Relaxed point defects in Nd3CuAl5 (Pmma)

Each is one defect in a periodic cell, named by the atoms that it adds and removes. Nearby atoms may have rearranged, and its site needn't be the most stable one. Unless it was free, the lattice is the bulk crystal's, which may come from another functional.

One interstitial H atom (Al20Cu4HNd12), relaxed in r2SCAN with the lattice free:
37
Lattice="0 7.6379 0 0 0 7.848 13.5827 -19.0948 0" pbc="T T T"
Al 12.387 -17.158 0.601
Al 12.387 -13.396 0.601
Al 7.974 -9.577 0.601
Al 7.974 -5.702 0.601
Cu 3.389 -1.783 0.648
H 3.389 -0.001 0.638
Cu 3.389 1.78 0.648
Nd 10.174 -11.458 1.946
Nd 5.604 -7.639 1.891
Nd 10.187 -7.639 1.946
Nd 1.175 -0.001 1.891
Nd 5.639 -3.82 1.964
Nd 1.139 3.817 1.964
Al 3.389 -2.007 3.221
Al 3.389 2.004 3.221
Al 12.451 -17.228 3.252
Al 12.451 -13.326 3.252
Al 7.911 -9.507 3.252
Al 7.911 -5.771 3.252
Al 10.181 -13.368 4.641
Al 10.181 -9.549 4.641
Al 5.646 -5.806 4.588
Al 5.646 -1.834 4.587
Al 1.133 1.831 4.587
Al 1.133 5.804 4.587
Nd 12.411 -15.277 5.863
Nd 12.428 -11.458 5.924
Nd 7.933 -7.639 5.924
Nd 3.389 -3.82 5.906
Nd 7.95 -3.82 5.863
Nd 3.389 -0.001 5.974
Cu 10.181 -13.368 7.196
Cu 10.181 -9.549 7.196
Al 5.615 -5.575 7.226
Al 5.615 -2.065 7.226
Al 1.164 2.063 7.226
Al 1.164 5.572 7.226
